Relaxed structures from a DFT study of gaseous [LiCl]2; name: lithium chloride dimer

They can include metastable forms and fragments. An ion may have rearranged or come apart. Learned potentials proposed many of the starting structures.

The neutral form of (LiCl)2 (2 Cl and 2 Li atoms, singlet), relaxed in ωB97X-D3(BJ):
4
pbc="F F F"
Li -1.069 0.687 0.096
Cl -0.964 -1.474 -0.199
Li 1.069 -0.686 -0.103
Cl 0.965 1.473 0.206

The cation of (LiCl)2 (2 Cl and 2 Li atoms, charge +1, doublet), relaxed in ωB97X-D3(BJ):
4
pbc="F F F"
Li -1.596 1.005 0.115
Cl -0.701 -1.092 -0.152
Li 1.596 -1.005 -0.109
Cl 0.701 1.092 0.147

The anion of (LiCl)2 (2 Cl and 2 Li atoms, charge -1, doublet), relaxed in ωB97X-D3(BJ):
4
pbc="F F F"
Li -0.144 -2.259 -1.846
Cl -0.991 -0.497 -0.826
Li 0.116 0.733 0.631
Cl 1.019 2.023 2.041
